Relaxed structures from a DFT study of the aqueous equilibrium [Ru(C6H5N3)(H2O)5]²⁺ ⇌ [Ru(C6H4N3)(H2O)5]⁺ + H⁺; ligand, in any protonation state: benzotriazole

They can include metastable forms and fragments. Learned potentials proposed many of the starting structures.

A dissolved species (6 C, 15 H, 3 N, 5 O and 1 Ru atoms, charge +2, singlet), relaxed in B3LYP-D4 in a continuum of water:
30
pbc="F F F"
Ru 1.348 -0.693 0.798
C -1.764 1.762 -0.65
C -2.876 2.016 -1.471
C -3.272 0.974 -2.296
C -2.596 -0.276 -2.31
C -1.499 -0.524 -1.5
C -1.086 0.526 -0.66
N -0.057 0.631 0.259
N -0.078 1.819 0.805
N -1.089 2.504 0.274
H -3.392 2.976 -1.454
H -4.131 1.115 -2.956
H -2.955 -1.061 -2.98
H -0.983 -1.483 -1.505
O 2.787 0.871 0.655
O 2.859 -2.128 1.415
O 0.949 -0.208 2.834
O 1.814 -1.243 -1.207
O -0.03 -2.321 0.884
H -1.263 3.461 0.58
H 3.533 0.77 1.27
H 2.404 1.743 0.859
H 3.446 -2.405 0.692
H 3.451 -1.819 2.119
H 1.747 -0.137 3.384
H 0.505 0.655 2.921
H 1.71 -0.525 -1.853
H 1.266 -1.971 -1.546
H -0.951 -2.07 1.062
H 0.2 -2.96 1.58

A dissolved species (6 C, 15 H, 3 N, 5 O and 1 Ru atoms, charge +2, singlet), relaxed in B3LYP-D4 in a continuum of water:
30
pbc="F F F"
Ru 0.223 0.731 -1.515
C -0.457 -1.938 1.681
C -0.537 -2.256 3.047
C -0.285 -1.216 3.929
C 0.035 0.094 3.48
C 0.113 0.405 2.131
C -0.139 -0.642 1.226
N -0.149 -0.693 -0.156
N -0.446 -1.905 -0.546
N -0.632 -2.658 0.537
H -0.784 -3.263 3.387
H -0.333 -1.406 5.004
H 0.222 0.874 4.221
H 0.356 1.409 1.785
O -1.502 0.141 -2.61
O 2 1.326 -0.493
O -0.866 2.226 -0.452
O 0.585 2.267 -3.008
O 1.386 -0.691 -2.596
H -0.874 -3.643 0.428
H -1.778 -0.773 -2.417
H -2.285 0.687 -2.424
H 2.706 1.616 -1.094
H 1.861 2.071 0.115
H -1.295 2.866 -1.044
H -1.575 1.893 0.122
H 1.411 2.762 -2.875
H 0.628 1.939 -3.921
H 1.287 -0.622 -3.561
H 1.127 -1.605 -2.38

A dissolved species (6 C, 15 H, 3 N, 5 O and 1 Ru atoms, charge +2, singlet), relaxed in B3LYP-D4 in a continuum of water:
30
pbc="F F F"
Ru -1.439 -0.952 -0.009
C 1.485 2.054 0.482
C 2.77 2.59 0.291
C 3.655 1.804 -0.431
C 3.287 0.531 -0.947
C 2.018 0.005 -0.759
C 1.11 0.794 -0.029
N -0.206 0.591 0.343
N -0.631 1.621 1.027
N 0.365 2.501 1.117
H 3.047 3.566 0.69
H 4.668 2.17 -0.61
H 4.027 -0.044 -1.507
H 1.735 -0.971 -1.149
O -2.853 -2.567 -0.361
O -2.943 0.452 -0.558
O -0.912 -1.116 -2.068
O -2.033 -0.878 2.036
O 0.047 -2.416 0.452
H -3.846 0.151 -0.36
H -2.797 -2.942 -1.256
H 0.784 -2.095 0.999
H -2.988 -1.001 2.168
H -0.641 -0.279 -2.481
H 0.216 3.376 1.619
H -1.832 -0.016 2.442
H -2.755 -3.325 0.238
H -0.176 -1.729 -2.231
H -0.315 -3.176 0.937
H -2.847 1.299 -0.087

A dissolved species (6 C, 15 H, 3 N, 5 O and 1 Ru atoms, charge +2, singlet), relaxed in B3LYP-D4 in a continuum of water:
30
pbc="F F F"
Ru -0.986 -0.971 -0.938
C 1.568 0.68 1.986
C 2.332 1.727 2.528
C 2.319 2.919 1.82
C 1.576 3.074 0.618
C 0.822 2.04 0.086
C 0.829 0.825 0.794
N 0.207 -0.388 0.563
N 0.519 -1.228 1.515
N 1.329 -0.606 2.37
H 2.9 1.602 3.451
H 2.897 3.767 2.194
H 1.603 4.038 0.104
H 0.249 2.158 -0.833
O -2.096 0.853 -0.948
O 0.129 -2.783 -1.03
O 0.334 -0.139 -2.392
O -2.308 -1.617 -2.537
O -2.317 -1.798 0.505
H 1.678 -1.109 3.186
H -3.03 0.713 -1.178
H -2.113 1.328 -0.1
H -0.415 -3.569 -1.21
H 0.575 -2.972 -0.184
H 0.054 0.736 -2.712
H 0.416 -0.688 -3.19
H -2.449 -2.577 -2.583
H -2.005 -1.361 -3.424
H -2.755 -2.615 0.21
H -1.862 -2.039 1.332

A dissolved species (6 C, 15 H, 3 N, 5 O and 1 Ru atoms, charge +2, singlet), relaxed in B3LYP-D4 in a continuum of water:
30
pbc="F F F"
Ru -0.112 0.592 -1.835
C 0.788 -0.687 1.985
C 1.559 -1.083 3.087
C 0.854 -1.398 4.242
C -0.563 -1.325 4.304
C -1.323 -0.934 3.211
C -0.625 -0.61 2.033
N -1.077 -0.196 0.807
N -0.036 -0.025 0.042
N 1.093 -0.306 0.712
H 2.647 -1.138 3.035
H 1.404 -1.713 5.131
H -1.062 -1.585 5.24
H -2.412 -0.876 3.253
O -0.486 -1.391 -2.504
O -2.181 0.965 -1.511
O -0.24 1.223 -3.896
O 1.979 0.228 -2.047
O 0.334 2.578 -1.219
H -2.39 0.59 -0.629
H 1.991 -0.225 0.234
H -1.129 -1.88 -1.962
H -0.841 -1.42 -3.409
H -2.775 0.516 -2.137
H -0.894 1.92 -4.073
H 0.594 1.552 -4.271
H 2.193 -0.533 -2.613
H 2.49 0.973 -2.407
H 0.655 3.138 -1.947
H -0.435 3.051 -0.856

A dissolved species with 12 outer waters (6 C, 39 H, 3 N, 17 O and 1 Ru atoms, charge +2, singlet), relaxed in B3LYP-D4 in a continuum of water:
66
pbc="F F F"
Ru 0.348 0.962 -0.163
C -0.234 -1.654 3.106
C -0.47 -1.912 4.468
C -0.591 -0.801 5.288
C -0.482 0.523 4.781
C -0.252 0.776 3.438
C -0.132 -0.343 2.592
N 0.074 -0.464 1.23
N 0.114 -1.735 0.924
N -0.064 -2.461 2.025
H -0.551 -2.93 4.85
H -0.775 -0.942 6.355
H -0.581 1.361 5.474
H -0.171 1.788 3.047
O -1.14 0.101 -1.477
O 1.785 1.886 1.116
O -1.146 2.187 0.746
O 0.658 2.516 -1.673
O 1.874 -0.26 -1.056
H -0.197 -3.491 1.919
H -1.078 -0.888 -1.581
H -1.027 0.468 -2.387
H 2.693 1.675 0.805
H 1.731 2.878 1.069
H -1.188 3.085 0.341
H -2.033 1.775 0.63
H 1.591 2.851 -1.722
H 0.411 2.184 -2.569
H 1.806 -0.389 -2.047
H 1.861 -1.157 -0.679
O -3.259 0.559 0.148
H -4.085 0.876 -0.249
H -2.652 0.357 -0.605
O -0.816 -2.571 -1.555
H -1.591 -3.089 -1.231
H -0.291 -2.425 -0.733
O 3.168 3.5 -1.496
H 3.677 2.733 -1.143
H 3.672 3.841 -2.249
O 1.813 4.577 0.744
H 2.359 4.426 -0.056
H 0.921 4.772 0.388
O 1.697 -0.656 -3.686
H 2.532 -0.593 -4.174
H 1.373 -1.594 -3.799
O 0.62 -3.11 -3.791
H 1.24 -3.837 -3.63
H 0.091 -3.025 -2.957
O -0.274 1.173 -3.816
H -0.659 1.411 -4.672
H 0.44 0.509 -3.984
O -2.75 -3.906 -0.138
H -3.075 -3.169 0.446
H -3.54 -4.364 -0.462
O -3.403 -1.848 1.493
H -4.273 -1.907 1.916
H -3.403 -0.978 1.026
O -0.787 -5.063 1.437
H -0.171 -5.568 0.885
H -1.51 -4.778 0.827
O -0.716 4.545 -0.516
H -1.304 5.144 -0.999
H -0.292 3.956 -1.184
O 4.053 1.211 -0.294
H 3.464 0.514 -0.664
H 4.896 0.786 -0.078

A dissolved species with 12 outer waters (6 C, 39 H, 3 N, 17 O and 1 Ru atoms, charge +2, singlet), relaxed in B3LYP-D4 in a continuum of water:
66
pbc="F F F"
Ru -0.189 -0.517 -0.473
C 1.613 -1.915 2.967
C 2.597 -2.087 3.951
C 2.23 -2.844 5.057
C 0.934 -3.412 5.184
C -0.037 -3.241 4.208
C 0.32 -2.475 3.083
N -0.395 -2.13 1.967
N 0.385 -1.408 1.201
N 1.589 -1.258 1.773
H 3.591 -1.65 3.851
H 2.957 -3.009 5.855
H 0.702 -3.998 6.077
H -1.034 -3.675 4.3
O -0.876 -2.383 -1.301
O -2.073 -0.155 0.482
O -0.883 0.491 -2.281
O 1.697 -0.83 -1.436
O 0.546 1.31 0.319
H -2.063 -0.568 1.364
H 2.337 -0.703 1.302
H -1.457 -2.88 -0.659
H -1.46 -2.213 -2.078
H -2.85 -0.581 0.015
H -1.108 1.449 -2.141
H -0.165 0.48 -2.963
H 1.86 -1.809 -1.492
H 1.662 -0.503 -2.374
H 0.986 1.881 -0.363
H -0.212 1.859 0.636
O -2.457 -3.462 0.574
H -1.889 -2.981 1.223
H -3.187 -2.851 0.358
O 1.421 3.077 -1.534
H 0.48 3.273 -1.738
H 1.768 3.868 -1.054
O 2.498 5.207 -0.181
H 2.182 5.275 0.734
H 2.292 6.07 -0.573
O 2.745 2.477 -3.82
H 2.542 3.142 -4.494
H 2.288 2.789 -2.995
O -4.05 -1.439 -0.727
H -4.935 -1.044 -0.726
H -3.749 -1.446 -1.667
O 3.552 0.116 0.336
H 3.475 1.076 0.446
H 3.008 -0.095 -0.458
O -1.81 2.58 0.816
H -2.202 1.682 0.813
H -2.174 3.065 1.595
O 1.646 -3.506 -1.404
H 0.676 -3.355 -1.463
H 1.881 -4.001 -2.203
O -2.674 -1.379 -3.085
H -2.859 -1.485 -4.029
H -2.141 -0.554 -2.984
O -1.336 3.101 -1.786
H -1.633 3.072 -0.842
H -1.989 3.626 -2.272
O 1.292 0.231 -3.864
H 1.85 1.047 -3.988
H 1.332 -0.273 -4.69
O -2.743 4.042 2.943
H -3.697 4.216 2.905
H -2.609 3.615 3.804

A dissolved species (6 C, 14 H, 3 N, 5 O and 1 Ru atoms, charge +1, singlet), relaxed in B3LYP-D4 in a continuum of water:
29
pbc="F F F"
Ru -1.656 -0.573 1.013
C 1.64 1.194 -0.563
C 2.643 2.164 -0.768
C 3.615 1.878 -1.717
C 3.606 0.662 -2.454
C 2.624 -0.301 -2.261
C 1.631 -0.023 -1.3
N 0.551 -0.742 -0.881
N -0.034 0.008 0.044
N 0.566 1.168 0.277
H 2.651 3.098 -0.202
H 4.411 2.603 -1.906
H 4.395 0.486 -3.19
H 2.618 -1.234 -2.828
O -3.491 -1.203 2.047
O -0.489 -1.475 2.553
O -1.527 1.288 2.072
O -1.507 -2.392 -0.113
O -2.902 0.341 -0.46
H -3.613 -0.802 2.923
H -3.548 -2.161 2.2
H 0.08 -2.195 2.231
H 0.117 -0.852 2.989
H -0.744 1.699 1.629
H -2.27 1.893 1.911
H -2.252 -2.558 -0.714
H -0.732 -2.182 -0.692
H -2.576 0.237 -1.37
H -3.803 -0.024 -0.47

A dissolved species (6 C, 14 H, 3 N, 5 O and 1 Ru atoms, charge +1, singlet), relaxed in B3LYP-D4 in a continuum of water:
29
pbc="F F F"
Ru -1.544 -0.042 1.249
C 1.391 -0.618 -1.499
C 2.216 -1.293 -2.421
C 3.19 -0.544 -3.066
C 3.355 0.846 -2.812
C 2.55 1.523 -1.906
C 1.555 0.773 -1.244
N 0.62 1.129 -0.318
N -0.049 0.016 -0.048
N 0.362 -1.054 -0.716
H 2.089 -2.36 -2.618
H 3.851 -1.029 -3.789
H 4.138 1.39 -3.347
H 2.676 2.59 -1.712
O -3.235 -0.09 2.646
O -0.18 -0.51 2.823
O -1.185 2.051 1.549
O -1.754 -2.109 0.714
O -2.931 0.43 -0.307
H -3.386 -0.947 3.075
H -3.178 0.551 3.373
H 0.477 -1.186 2.585
H -0.621 -0.855 3.618
H -0.878 2.277 2.443
H -0.407 2.19 0.955
H -1.593 -2.731 1.443
H -0.993 -2.219 0.093
H -3.83 0.582 0.031
H -2.706 1.239 -0.797

A dissolved species (6 C, 14 H, 3 N, 5 O and 1 Ru atoms, charge +1, singlet), relaxed in B3LYP-D4 in a continuum of water:
29
pbc="F F F"
Ru 1.889 -0.288 0.492
C -1.861 1.04 -0.309
C -2.948 1.932 -0.406
C -4.133 1.433 -0.931
C -4.251 0.08 -1.354
C -3.189 -0.809 -1.263
C -1.98 -0.314 -0.733
N -0.773 -0.913 -0.517
N 0.001 0.033 0
N -0.587 1.212 0.147
H -2.858 2.971 -0.081
H -5 2.092 -1.024
H -5.206 -0.262 -1.761
H -3.281 -1.847 -1.589
O 2.504 0.347 -1.455
O 1.611 -2.265 -0.291
O 1.933 1.763 1.124
O 3.972 -0.667 1.083
O 1.294 -0.884 2.452
H 0.648 -2.239 -0.513
H 2.046 1.877 2.083
H 0.466 -1.393 2.476
H 4.527 0.128 1.127
H 2.86 -0.377 -1.997
H 1 2.03 0.932
H 4.448 -1.275 0.494
H 3.202 1.023 -1.442
H 1.715 -2.98 0.36
H 1.95 -1.448 2.896

A dissolved species with 12 outer waters (6 C, 38 H, 3 N, 17 O and 1 Ru atoms, charge +1, singlet), relaxed in B3LYP-D4 in a continuum of water:
65
pbc="F F F"
Ru -0.662 -0.447 0.29
C 2.64 1.24 -1.452
C 3.765 2.074 -1.607
C 4.591 1.816 -2.692
C 4.317 0.765 -3.609
C 3.208 -0.059 -3.466
C 2.365 0.192 -2.365
N 1.218 -0.415 -1.946
N 0.833 0.229 -0.845
N 1.647 1.23 -0.515
H 3.973 2.882 -0.903
H 5.478 2.435 -2.852
H 5 0.605 -4.447
H 2.996 -0.866 -4.17
O -2.239 -1.291 1.601
O 0.706 -0.912 1.857
O -1.164 1.483 1.111
O -0.178 -2.368 -0.475
O -2.123 -0.121 -1.266
H -2.414 -0.657 2.338
H -1.854 -2.085 2.043
H 1.644 -1.015 1.55
H 0.709 -0.271 2.621
H -0.359 1.991 1.401
H -1.622 2.037 0.434
H -0.97 -2.898 -0.786
H 0.385 -2.212 -1.257
H -1.795 -0.468 -2.143
H -2.939 -0.639 -1.059
O 0.805 5.163 0.772
H 0.498 4.732 -0.065
H 0.022 5.608 1.131
O -2.307 -3.823 -1.086
H -3.051 -3.214 -0.891
H -2.223 -4.39 -0.281
O -2.367 2.57 -1.059
H -3.264 2.936 -1.086
H -2.438 1.619 -1.315
O 0.151 3.685 -1.451
H 0.669 2.909 -1.161
H -0.78 3.377 -1.383
O -2.275 0.725 3.44
H -2.029 1.232 2.629
H -3.042 1.175 3.824
O 3.251 -1.276 1.032
H 3.355 -1.226 0.068
H 3.559 -2.165 1.265
O -4.054 -1.766 -0.336
H -5.003 -1.634 -0.195
H -3.61 -1.636 0.537
O -1.846 -5.21 1.251
H -1.247 -5.962 1.13
H -1.325 -4.543 1.753
O 1.173 2.613 1.814
H 1.096 3.563 1.563
H 1.48 2.14 0.99
O -0.98 -1.001 -3.513
H -1.107 -1.956 -3.626
H -0.105 -0.908 -3.05
O 0.576 0.856 3.865
H -0.399 0.882 3.947
H 0.799 1.617 3.283
O -0.601 -3.193 2.693
H -0.575 -3.276 3.658
H 0.04 -2.479 2.463
